Relaxed crystal structures

Co8WO4(SO4)7 (Cmm2), relaxed in r2SCAN+U:
{"group": "Cmm2", "cell": {"a": 10.573, "b": 13.036, "c": 7.993}, "sites": [["W", "2a", 0, 0, 0.3539], ["S", "2b", 0, 0.5, 0.3492], ["S", "4d", 0.2526, 0, 0.8529], ["S", "4e", 0, 0.2483, 0.6471], ["S", "4c", 0.25, 0.25, 0.1496], ["Co", "4e", 0, 0.1288, 0.986], ["Co", "4e", 0, 0.3748, 0.0019], ["Co", "8f", 0.2605, 0.1253, 0.504], ["O", "4e", 0, 0.1091, 0.2281], ["O", "4d", 0.1421, 0, 0.4777], ["O", "4e", 0, 0.4059, 0.2498], ["O", "4d", 0.3863, 0, 0.4606], ["O", "8f", 0.2547, 0.0945, 0.754], ["O", "4d", 0.135, 0, 0.9584], ["O", "4d", 0.3674, 0, 0.9646], ["O", "4e", 0, 0.1515, 0.7407], ["O", "4e", 0, 0.3396, 0.7525], ["O", "8f", 0.1155, 0.2492, 0.538], ["O", "8f", 0.2495, 0.1565, 0.2514], ["O", "8f", 0.1352, 0.252, 0.0386]]}

Co8(TeO4)(SO4)7 (Cmm2), relaxed in r2SCAN+U:
{"group": "Cmm2", "cell": {"a": 10.56, "b": 13.075, "c": 7.969}, "sites": [["Te", "2a", 0, 0, 0.3458], ["S", "2b", 0, 0.5, 0.3507], ["S", "4d", 0.2525, 0, 0.8529], ["S", "4e", 0, 0.2491, 0.6471], ["S", "4c", 0.25, 0.25, 0.1481], ["Co", "4e", 0, 0.1283, 0.9863], ["Co", "4e", 0, 0.3748, 0.0024], ["Co", "8f", 0.2594, 0.1259, 0.5027], ["O", "4e", 0, 0.1178, 0.2298], ["O", "4d", 0.1404, 0, 0.4799], ["O", "4e", 0, 0.4062, 0.2509], ["O", "4d", 0.386, 0, 0.4622], ["O", "8f", 0.2542, 0.0941, 0.7537], ["O", "4d", 0.1347, 0, 0.9593], ["O", "4d", 0.3674, 0, 0.9649], ["O", "4e", 0, 0.1525, 0.7406], ["O", "4e", 0, 0.3403, 0.7525], ["O", "8f", 0.1158, 0.2501, 0.5378], ["O", "8f", 0.2505, 0.1567, 0.2502], ["O", "8f", 0.1352, 0.2518, 0.0367]]}

Co8(TeO4)(SO4)7 (Cmm2), relaxed in HSE06:
{"group": "Cmm2", "cell": {"a": 10.55, "b": 13.219, "c": 8.014}, "sites": [["Te", "2a", 0, 0, 0.344], ["S", "2b", 0, 0.5, 0.3473], ["S", "4d", 0.2526, 0, 0.8496], ["S", "4e", 0, 0.25, 0.6509], ["S", "4c", 0.25, 0.25, 0.1525], ["Co", "4e", 0, 0.1286, 0.9863], ["Co", "4e", 0, 0.3749, 0.0027], ["Co", "8f", 0.26, 0.1255, 0.503], ["O", "4e", 0, 0.1147, 0.2266], ["O", "4d", 0.1401, 0, 0.4758], ["O", "4e", 0, 0.4079, 0.2477], ["O", "4d", 0.3862, 0, 0.4571], ["O", "8f", 0.2544, 0.0924, 0.7503], ["O", "4d", 0.1353, 0, 0.9544], ["O", "4d", 0.367, 0, 0.9602], ["O", "4e", 0, 0.155, 0.7441], ["O", "4e", 0, 0.3392, 0.7568], ["O", "8f", 0.1154, 0.2512, 0.5431], ["O", "8f", 0.25, 0.1584, 0.2544], ["O", "8f", 0.1355, 0.2521, 0.0427]]}

Co8UO4(SO4)7 (Cmm2), relaxed in r2SCAN+U:
{"group": "Cmm2", "cell": {"a": 10.561, "b": 13.208, "c": 7.842}, "sites": [["U", "2a", 0, 0, 0.2785], ["S", "2b", 0, 0.5, 0.3573], ["S", "4d", 0.2478, 0, 0.8628], ["S", "4e", 0, 0.2553, 0.6401], ["S", "4c", 0.25, 0.25, 0.1399], ["Co", "4e", 0, 0.1423, 0.9814], ["Co", "4e", 0, 0.3779, 0.003], ["Co", "8f", 0.2507, 0.1219, 0.5024], ["O", "4e", 0, 0.1381, 0.2402], ["O", "4d", 0.143, 0, 0.455], ["O", "4e", 0, 0.4071, 0.2545], ["O", "4d", 0.3863, 0, 0.4695], ["O", "8f", 0.2454, 0.093, 0.7629], ["O", "4d", 0.1302, 0, 0.9777], ["O", "4d", 0.3642, 0, 0.9726], ["O", "4e", 0, 0.1588, 0.7348], ["O", "4e", 0, 0.3453, 0.749], ["O", "8f", 0.117, 0.256, 0.5323], ["O", "8f", 0.2473, 0.1573, 0.2411], ["O", "8f", 0.1358, 0.2558, 0.0253]]}

Co8PoO4(SO4)7 (Cmm2), relaxed in r2SCAN+U:
{"group": "Cmm2", "cell": {"a": 10.632, "b": 13.048, "c": 7.985}, "sites": [["Po", "2a", 0, 0, 0.3404], ["S", "2b", 0, 0.5, 0.3501], ["S", "4d", 0.2532, 0, 0.8532], ["S", "4e", 0, 0.2496, 0.6452], ["S", "4c", 0.25, 0.25, 0.1462], ["Co", "4e", 0, 0.1297, 0.9814], ["Co", "4e", 0, 0.3751, 0.0022], ["Co", "8f", 0.2611, 0.1256, 0.5024], ["O", "4e", 0, 0.1273, 0.2183], ["O", "4d", 0.1484, 0, 0.4854], ["O", "4e", 0, 0.406, 0.2504], ["O", "4d", 0.3873, 0, 0.4619], ["O", "8f", 0.2555, 0.0945, 0.7546], ["O", "4d", 0.1349, 0, 0.9579], ["O", "4d", 0.3668, 0, 0.9662], ["O", "4e", 0, 0.1521, 0.7373], ["O", "4e", 0, 0.3402, 0.7519], ["O", "8f", 0.1151, 0.2506, 0.5363], ["O", "8f", 0.2498, 0.1567, 0.2487], ["O", "8f", 0.1364, 0.2532, 0.034]]}

Co8(TeO4)(SO4)7 (Pm), relaxed in r2SCAN+U:
{"group": "Pm", "cell": {"a": 8.864, "b": 6.534, "c": 9.558, "beta": 96.81}, "sites": [["Te", "1a", 0.174, 0, 0.2587], ["S", "1a", 0.679, 0, 0.0087], ["S", "1a", 0.175, 0, 0.7666], ["S", "1a", 0.6746, 0, 0.5173], ["S", "1b", 0.8175, 0.5, 0.732], ["S", "1b", 0.3283, 0.5, 0.9863], ["S", "1b", 0.8268, 0.5, 0.2373], ["S", "1b", 0.3234, 0.5, 0.4868], ["Co", "2c", 0.9965, 0.2574, 0.988], ["Co", "2c", 0.4961, 0.2494, 0.7497], ["Co", "2c", 0.9936, 0.2516, 0.5079], ["Co", "2c", 0.5131, 0.2522, 0.2488], ["O", "2c", 0.1154, 0.236, 0.1721], ["O", "2c", 0.6252, 0.1873, 0.935], ["O", "2c", 0.124, 0.1886, 0.6934], ["O", "2c", 0.6298, 0.1884, 0.4409], ["O", "2c", 0.8683, 0.3123, 0.8064], ["O", "2c", 0.3783, 0.3133, 0.0627], ["O", "2c", 0.8767, 0.313, 0.3131], ["O", "2c", 0.3732, 0.3121, 0.5627], ["O", "1a", 0.382, 0, 0.2878], ["O", "1a", 0.0994, 0, 0.4295], ["O", "1a", 0.85, 0, 0.026], ["O", "1a", 0.6274, 0, 0.1523], ["O", "1a", 0.3454, 0, 0.7898], ["O", "1a", 0.1152, 0, 0.9077], ["O", "1a", 0.8443, 0, 0.5509], ["O", "1a", 0.6051, 0, 0.6535], ["O", "1b", 0.6485, 0.5, 0.7062], ["O", "1b", 0.8816, 0.5, 0.5927], ["O", "1b", 0.1584, 0.5, 0.9532], ["O", "1b", 0.3938, 0.5, 0.8475], ["O", "1b", 0.6543, 0.5, 0.2179], ["O", "1b", 0.8767, 0.5, 0.0935], ["O", "1b", 0.1528, 0.5, 0.4635], ["O", "1b", 0.385, 0.5, 0.3475]]}

Co8(IO3F)(SO4)7 (Cm), relaxed in r2SCAN+U:
{"group": "Cm", "cell": {"a": 13.223, "b": 10.494, "c": 7.859, "beta": 89.77}, "sites": [["I", "2a", 1.0035, 0, 0.3115], ["F", "2a", 0.838, 0, 0.249], ["S", "2a", 0.5, 0, 0.354], ["S", "4b", -0.0009, 0.2486, 0.8559], ["S", "2a", 0.2524, 0, 0.6472], ["S", "2a", 0.749, 0, 0.647], ["S", "4b", 0.2502, 0.2502, 0.1432], ["Co", "2a", 0.1343, 0, 0.9954], ["Co", "2a", 0.8608, 0, 0.9963], ["Co", "2a", 0.3765, 0, 0.0025], ["Co", "2a", 0.6224, 0, 0.0002], ["Co", "4b", 0.1262, 0.254, 0.5027], ["Co", "4b", 0.8751, 0.2538, 0.4998], ["O", "2a", 0.1358, 0, 0.2545], ["O", "4b", 0.0009, 0.1322, 0.4649], ["O", "2a", 0.4067, 0, 0.2544], ["O", "2a", 0.5924, 0, 0.2512], ["O", "4b", 0.0004, 0.3842, 0.4654], ["O", "4b", 0.0926, 0.2477, 0.7556], ["O", "4b", 0.9069, 0.2489, 0.754], ["O", "4b", -0.0019, 0.1316, 0.9679], ["O", "4b", -0.0008, 0.3658, 0.966], ["O", "2a", 0.1576, 0, 0.7449], ["O", "2a", 0.8433, 0, 0.7447], ["O", "2a", 0.3439, 0, 0.7507], ["O", "2a", 0.6565, 0, 0.7496], ["O", "4b", 0.253, 0.1173, 0.5379], ["O", "4b", 0.7488, 0.1175, 0.5384], ["O", "4b", 0.1586, 0.251, 0.2479], ["O", "4b", 0.8437, 0.2466, 0.2428], ["O", "4b", 0.2536, 0.1331, 0.0337], ["O", "4b", 0.7447, 0.1378, 0.0247]]}

Co8(IO3F)(SO4)7 (Cm), relaxed in r2SCAN+U:
{"group": "Cm", "cell": {"a": 10.497, "b": 13.214, "c": 8.094, "beta": 88.76}, "sites": [["I", "2a", 0.1139, 0, 0.2547], ["F", "2a", 0.8626, 0, 0.4821], ["S", "2a", 0.5021, 0, 0.3481], ["S", "2a", 0.2491, 0, 0.8511], ["S", "2a", 0.7421, 0, 0.8464], ["S", "4b", 0.0052, 0.25, 0.6553], ["S", "4b", 0.2472, 0.2548, 0.1561], ["Co", "4b", 0.9764, 0.1278, 0.9899], ["Co", "4b", -0.0023, 0.375, 0.0046], ["Co", "4b", 0.2623, 0.1286, 0.5162], ["Co", "4b", 0.7571, 0.1214, 0.4995], ["O", "4b", 1.0031, 0.1029, 0.2265], ["O", "2a", 0.1365, 0, 0.4796], ["O", "4b", -0.0009, 0.4075, 0.2481], ["O", "2a", 0.3858, 0, 0.4602], ["O", "2a", 0.6162, 0, 0.4532], ["O", "4b", 0.2578, 0.0933, 0.7555], ["O", "4b", 0.7449, 0.0934, 0.7507], ["O", "2a", 0.1216, 0, 0.9406], ["O", "2a", 0.8564, 0, 0.9568], ["O", "2a", 0.3536, 0, 0.9749], ["O", "2a", 0.6233, 0, 0.9551], ["O", "4b", 0.004, 0.156, 0.7514], ["O", "4b", 0.0003, 0.3408, 0.7589], ["O", "4b", 0.124, 0.252, 0.5496], ["O", "4b", 0.8911, 0.2498, 0.5459], ["O", "4b", 0.2498, 0.1652, 0.2655], ["O", "4b", 0.7521, 0.1517, 0.251], ["O", "4b", 0.1338, 0.2537, 0.0499], ["O", "4b", 0.8636, 0.253, 0.0439]]}

Co8(IO3F)(SO4)7 (Pm), relaxed in r2SCAN+U:
{"group": "Pm", "cell": {"a": 8.954, "b": 6.618, "c": 9.53, "beta": 95.06}, "sites": [["I", "1a", 0.2391, 0, 0.1315], ["F", "1a", 0.0914, 0, 0.4244], ["S", "1a", 0.6701, 0, 0.0102], ["S", "1a", 0.1689, 0, 0.7583], ["S", "1a", 0.6783, 0, 0.5237], ["S", "1b", 0.8238, 0.5, 0.7319], ["S", "1b", 0.3354, 0.5, 0.9942], ["S", "1b", 0.8256, 0.5, 0.2435], ["S", "1b", 0.3285, 0.5, 0.495], ["Co", "2c", 0.9738, 0.2562, -0.0022], ["Co", "2c", 0.5003, 0.2505, 0.7512], ["Co", "2c", 0.0048, 0.2458, 0.4975], ["Co", "2c", 0.5147, 0.253, 0.2671], ["O", "2c", 0.1145, 0.2064, 0.1646], ["O", "2c", 0.6202, 0.1849, 0.9364], ["O", "2c", 0.126, 0.1865, 0.6846], ["O", "2c", 0.6322, 0.1857, 0.4482], ["O", "2c", 0.8723, 0.3156, 0.8085], ["O", "2c", 0.389, 0.3194, 0.0749], ["O", "2c", 0.878, 0.3144, 0.3135], ["O", "2c", 0.3767, 0.3153, 0.5708], ["O", "1a", 0.3707, 0, 0.2926], ["O", "1a", 0.8386, 0, 0.0272], ["O", "1a", 0.6154, 0, 0.1539], ["O", "1a", 0.3354, 0, 0.7973], ["O", "1a", 0.0901, 0, 0.8937], ["O", "1a", 0.8433, 0, 0.5536], ["O", "1a", 0.6049, 0, 0.6607], ["O", "1b", 0.6562, 0.5, 0.7089], ["O", "1b", 0.8899, 0.5, 0.5933], ["O", "1b", 0.1721, 0.5, 0.9624], ["O", "1b", 0.4077, 0.5, 0.8575], ["O", "1b", 0.6565, 0.5, 0.2294], ["O", "1b", 0.8736, 0.5, 0.0953], ["O", "1b", 0.1616, 0.5, 0.4679], ["O", "1b", 0.397, 0.5, 0.3561]]}

CuCo7(TeO4)(SO4)7 (P1), relaxed in r2SCAN+U:
{"group": "P1", "cell": {"a": 8.86, "b": 6.54, "c": 9.549, "alpha": 89.47, "beta": 97.15, "gamma": 89.95}, "sites": [["Te", "1a", 0.1706, 0.0022, 0.2548], ["S", "1a", 0.6796, -0.0008, 0.01], ["S", "1a", 0.1762, -0.0031, 0.7665], ["S", "1a", 0.6745, -0.0005, 0.5176], ["S", "1a", 0.8198, 0.4984, 0.7343], ["S", "1a", 0.3277, 0.5009, 0.985], ["S", "1a", 0.8249, 0.504, 0.2381], ["S", "1a", 0.3231, 0.5005, 0.4865], ["Cu", "1a", 0.9948, 0.2617, 0.9876], ["Co", "1a", 0.9962, 0.7427, 0.9884], ["Co", "1a", 0.4956, 0.2478, 0.7502], ["Co", "1a", 0.4971, 0.7495, 0.7502], ["Co", "1a", 0.9937, 0.2518, 0.508], ["Co", "1a", 0.994, 0.749, 0.5076], ["Co", "1a", 0.5128, 0.2535, 0.2484], ["Co", "1a", 0.5105, 0.7496, 0.2487], ["O", "1a", 0.1097, 0.2377, 0.1642], ["O", "1a", 0.1156, 0.7629, 0.1729], ["O", "1a", 0.6259, 0.187, 0.9352], ["O", "1a", 0.6259, 0.8127, 0.9364], ["O", "1a", 0.1242, 0.1864, 0.6932], ["O", "1a", 0.1256, 0.81, 0.6915], ["O", "1a", 0.6292, 0.1889, 0.4411], ["O", "1a", 0.6284, 0.8127, 0.4411], ["O", "1a", 0.8731, 0.3116, 0.8119], ["O", "1a", 0.8689, 0.6873, 0.8064], ["O", "1a", 0.3776, 0.3137, 0.0626], ["O", "1a", 0.3777, 0.6869, 0.0612], ["O", "1a", 0.8767, 0.3162, 0.3137], ["O", "1a", 0.8751, 0.6897, 0.3146], ["O", "1a", 0.3733, 0.3116, 0.5626], ["O", "1a", 0.3742, 0.687, 0.5622], ["O", "1a", 0.3787, 0.0039, 0.2853], ["O", "1a", 0.0983, 0.0039, 0.4261], ["O", "1a", 0.8507, -0.0013, 0.0286], ["O", "1a", 0.6269, -0.0006, 0.1531], ["O", "1a", 0.347, -0.0021, 0.7887], ["O", "1a", 0.1182, 0.9931, 0.9074], ["O", "1a", 0.8445, -0.0012, 0.5507], ["O", "1a", 0.6065, -0.0016, 0.6543], ["O", "1a", 0.6508, 0.4955, 0.7085], ["O", "1a", 0.8829, 0.4972, 0.5952], ["O", "1a", 0.1579, 0.5017, 0.9506], ["O", "1a", 0.3941, 0.5006, 0.8469], ["O", "1a", 0.6522, 0.5027, 0.2203], ["O", "1a", 0.8722, 0.5072, 0.094], ["O", "1a", 0.1522, 0.5014, 0.4635], ["O", "1a", 0.3831, 0.5013, 0.3466]]}

Co8OsO4(SO4)7 (Cmm2), relaxed in r2SCAN+U:
{"group": "Cmm2", "cell": {"a": 10.577, "b": 13.029, "c": 7.952}, "sites": [["Os", "2a", 0, 0, 0.3564], ["S", "2b", 0, 0.5, 0.3509], ["S", "4d", 0.2525, 0, 0.8531], ["S", "4e", 0, 0.2482, 0.6471], ["S", "4c", 0.25, 0.25, 0.1482], ["Co", "4e", 0, 0.1267, 0.9897], ["Co", "4e", 0, 0.3746, 0.0018], ["Co", "8f", 0.2601, 0.1259, 0.5026], ["O", "4e", 0, 0.111, 0.2299], ["O", "4d", 0.1451, 0, 0.4729], ["O", "4e", 0, 0.4058, 0.2509], ["O", "4d", 0.3865, 0, 0.4628], ["O", "8f", 0.2539, 0.0944, 0.7535], ["O", "4d", 0.1352, 0, 0.9598], ["O", "4d", 0.3674, 0, 0.9648], ["O", "4e", 0, 0.1516, 0.7416], ["O", "4e", 0, 0.34, 0.752], ["O", "8f", 0.1155, 0.2491, 0.5372], ["O", "8f", 0.2495, 0.1563, 0.2502], ["O", "8f", 0.135, 0.2516, 0.0372]]}

Co8OsO4(SO4)7 (Pm), relaxed in r2SCAN+U:
{"group": "Pm", "cell": {"a": 8.865, "b": 6.515, "c": 9.548, "beta": 96.99}, "sites": [["Co", "2c", 0, 0.2499, 0], ["Co", "2c", 0.0189, 0.2515, 0.4979], ["Co", "2c", 0.4966, 0.2512, 0.7587], ["Co", "2c", 0.5027, 0.2542, 0.2409], ["Os", "1a", 0.6844, 0, 0.5181], ["S", "1a", 0.1783, 0, 0.7682], ["S", "1a", 0.1842, 0, 0.2587], ["S", "1a", 0.6798, 0, 0.0167], ["S", "1b", 0.3225, 0.5, 0.9837], ["S", "1b", 0.3329, 0.5, 0.4869], ["S", "1b", 0.8273, 0.5, 0.7355], ["S", "1b", 0.8315, 0.5, 0.2372], ["O", "1a", 0.1076, 0, 0.9036], ["O", "1a", 0.1342, 0, 0.4029], ["O", "1a", 0.3476, 0, 0.8036], ["O", "1a", 0.3549, 0, 0.2751], ["O", "1a", 0.5946, 0, 0.6771], ["O", "1a", 0.6203, 0, 0.1574], ["O", "1a", 0.8503, 0, 0.0401], ["O", "1a", 0.8882, 0, 0.5302], ["O", "1b", 0.1532, 0.5, 0.958], ["O", "1b", 0.1604, 0.5, 0.4666], ["O", "1b", 0.3843, 0.5, 0.3438], ["O", "1b", 0.3853, 0.5, 0.8436], ["O", "1b", 0.6567, 0.5, 0.7117], ["O", "1b", 0.6615, 0.5, 0.2056], ["O", "1b", 0.8889, 0.5, 0.5962], ["O", "1b", 0.896, 0.5, 0.0981], ["O", "2c", 0.1294, 0.1879, 0.1854], ["O", "2c", 0.1339, 0.1888, 0.6911], ["O", "2c", 0.3739, 0.3119, 0.0579], ["O", "2c", 0.3828, 0.3123, 0.5627], ["O", "2c", 0.6201, 0.2212, 0.4228], ["O", "2c", 0.6293, 0.1891, 0.9429], ["O", "2c", 0.8773, 0.3115, 0.8117], ["O", "2c", 0.8815, 0.3126, 0.3137]]}

Co8OsO4(SO4)7 (Pm), relaxed in HSE06:
{"group": "Pm", "cell": {"a": 8.866, "b": 6.587, "c": 9.591, "beta": 96.57}, "sites": [["Co", "2c", 0, 0.2499, 0], ["Co", "2c", 0.0193, 0.2508, 0.4977], ["Co", "2c", 0.4963, 0.2504, 0.7583], ["Co", "2c", 0.5026, 0.2534, 0.24], ["Os", "1a", 0.6835, 0, 0.5161], ["S", "1a", 0.1763, 0, 0.7653], ["S", "1a", 0.1825, 0, 0.2552], ["S", "1a", 0.678, 0, 0.0133], ["S", "1b", 0.3248, 0.5, 0.9858], ["S", "1b", 0.3342, 0.5, 0.4898], ["S", "1b", 0.8292, 0.5, 0.739], ["S", "1b", 0.8338, 0.5, 0.24], ["O", "1a", 0.1061, 0, 0.8998], ["O", "1a", 0.1315, 0, 0.3979], ["O", "1a", 0.3447, 0, 0.7987], ["O", "1a", 0.3519, 0, 0.2709], ["O", "1a", 0.594, 0, 0.6739], ["O", "1a", 0.6178, 0, 0.1526], ["O", "1a", 0.8474, 0, 0.0359], ["O", "1a", 0.8859, 0, 0.5277], ["O", "1b", 0.1565, 0.5, 0.9616], ["O", "1b", 0.1629, 0.5, 0.4706], ["O", "1b", 0.3865, 0.5, 0.3483], ["O", "1b", 0.3878, 0.5, 0.8471], ["O", "1b", 0.6599, 0.5, 0.7161], ["O", "1b", 0.665, 0.5, 0.2098], ["O", "1b", 0.891, 0.5, 0.601], ["O", "1b", 0.8987, 0.5, 0.1022], ["O", "2c", 0.1279, 0.1845, 0.1821], ["O", "2c", 0.1318, 0.1853, 0.6885], ["O", "2c", 0.3761, 0.3154, 0.0599], ["O", "2c", 0.3843, 0.3158, 0.5654], ["O", "2c", 0.6181, 0.2146, 0.4197], ["O", "2c", 0.6275, 0.1856, 0.9397], ["O", "2c", 0.8792, 0.3151, 0.8151], ["O", "2c", 0.8837, 0.3161, 0.3164]]}

Co8OsO4(SO4)7 (Pm), relaxed in r2SCAN+U:
{"group": "Pm", "cell": {"a": 9.024, "b": 6.418, "c": 9.519, "beta": 95.71}, "sites": [["Os", "1a", 0.2329, 0, 0.1276], ["O", "1a", 0.0922, 0, 0.4263], ["S", "1a", 0.6734, 0, 0.013], ["S", "1a", 0.1795, 0, 0.7668], ["S", "1a", 0.6804, 0, 0.5252], ["S", "1b", 0.8233, 0.5, 0.7294], ["S", "1b", 0.3238, 0.5, 0.9881], ["S", "1b", 0.8213, 0.5, 0.2426], ["S", "1b", 0.3261, 0.5, 0.4933], ["Co", "2c", 0.973, 0.2594, 0.9988], ["Co", "2c", 0.5036, 0.2511, 0.7512], ["Co", "2c", 0.0101, 0.2383, 0.4973], ["Co", "2c", 0.512, 0.2501, 0.266], ["O", "2c", 0.1154, 0.2156, 0.1573], ["O", "2c", 0.6202, 0.1908, 0.9407], ["O", "2c", 0.1287, 0.1912, 0.6963], ["O", "2c", 0.6332, 0.191, 0.4504], ["O", "2c", 0.8709, 0.31, 0.8065], ["O", "2c", 0.3738, 0.3102, 0.0696], ["O", "2c", 0.8751, 0.3093, 0.3123], ["O", "2c", 0.3753, 0.3096, 0.5691], ["O", "1a", 0.3791, 0, 0.2766], ["O", "1a", 0.8412, 0, 0.0231], ["O", "1a", 0.6292, 0, 0.1593], ["O", "1a", 0.3456, 0, 0.7973], ["O", "1a", 0.1153, 0, 0.9116], ["O", "1a", 0.8449, 0, 0.5564], ["O", "1a", 0.611, 0, 0.6638], ["O", "1b", 0.6563, 0.5, 0.7053], ["O", "1b", 0.8887, 0.5, 0.5912], ["O", "1b", 0.162, 0.5, 0.951], ["O", "1b", 0.4004, 0.5, 0.8551], ["O", "1b", 0.6524, 0.5, 0.2282], ["O", "1b", 0.8637, 0.5, 0.093], ["O", "1b", 0.1592, 0.5, 0.4694], ["O", "1b", 0.388, 0.5, 0.3525]]}

Co8OsO4(SO4)7 (P1), relaxed in r2SCAN+U:
{"group": "P1", "cell": {"a": 8.818, "b": 6.495, "c": 9.556, "alpha": 90.52, "beta": 96.62, "gamma": 90.23}, "sites": [["Co", "1a", 0.1706, 0.995, 0.2548], ["S", "1a", 0.6691, 0.0117, -0.0027], ["S", "1a", 0.1684, 0.0109, 0.7553], ["S", "1a", 0.6692, 0.0012, 0.5093], ["S", "1a", 0.8147, 0.505, 0.72], ["S", "1a", 0.3204, 0.495, 0.9756], ["S", "1a", 0.814, 0.4932, 0.2247], ["S", "1a", 0.3145, 0.502, 0.4746], ["Os", "1a", 0.9934, 0.2548, 0.9881], ["Co", "1a", 0.9908, 0.7455, 0.9844], ["Co", "1a", 0.489, 0.2527, 0.734], ["Co", "1a", 0.4889, 0.7529, 0.738], ["Co", "1a", 0.9936, 0.2433, 0.4899], ["Co", "1a", 0.9944, 0.7603, 0.4893], ["Co", "1a", 0.4954, 0.2447, 0.2474], ["Co", "1a", 0.4933, 0.7579, 0.2441], ["O", "1a", 0.1027, 0.2219, 0.1546], ["O", "1a", 0.1036, 0.7882, 0.1554], ["O", "1a", 0.6165, 0.1976, 0.9231], ["O", "1a", 0.6209, 0.8203, 0.9238], ["O", "1a", 0.1198, 0.1994, 0.6838], ["O", "1a", 0.1157, 0.8188, 0.6877], ["O", "1a", 0.6265, 0.191, 0.4345], ["O", "1a", 0.6254, 0.8118, 0.431], ["O", "1a", 0.8647, 0.3143, 0.7964], ["O", "1a", 0.8655, 0.6904, 0.7988], ["O", "1a", 0.3674, 0.3083, 0.0499], ["O", "1a", 0.3654, 0.6857, 0.0493], ["O", "1a", 0.8658, 0.306, 0.2967], ["O", "1a", 0.8679, 0.6828, 0.2948], ["O", "1a", 0.3646, 0.3135, 0.5493], ["O", "1a", 0.3646, 0.6904, 0.5529], ["O", "1a", 0.3732, 0.0023, 0.2706], ["O", "1a", 0.086, 0.0022, 0.4149], ["O", "1a", 0.8463, 0.0135, 0.0078], ["O", "1a", 0.6275, 0.0091, 0.1418], ["O", "1a", 0.3383, 0.0071, 0.7852], ["O", "1a", 0.1014, 0.0149, 0.8983], ["O", "1a", 0.8376, 0.001, 0.5492], ["O", "1a", 0.5939, 0.001, 0.6442], ["O", "1a", 0.6448, 0.5017, 0.696], ["O", "1a", 0.8794, 0.5016, 0.5825], ["O", "1a", 0.1435, 0.4917, 0.9451], ["O", "1a", 0.3797, 0.4986, 0.8341], ["O", "1a", 0.6429, 0.4964, 0.2001], ["O", "1a", 0.8708, 0.4894, 0.0764], ["O", "1a", 0.1438, 0.5017, 0.4497], ["O", "1a", 0.3774, 0.5024, 0.3356]]}
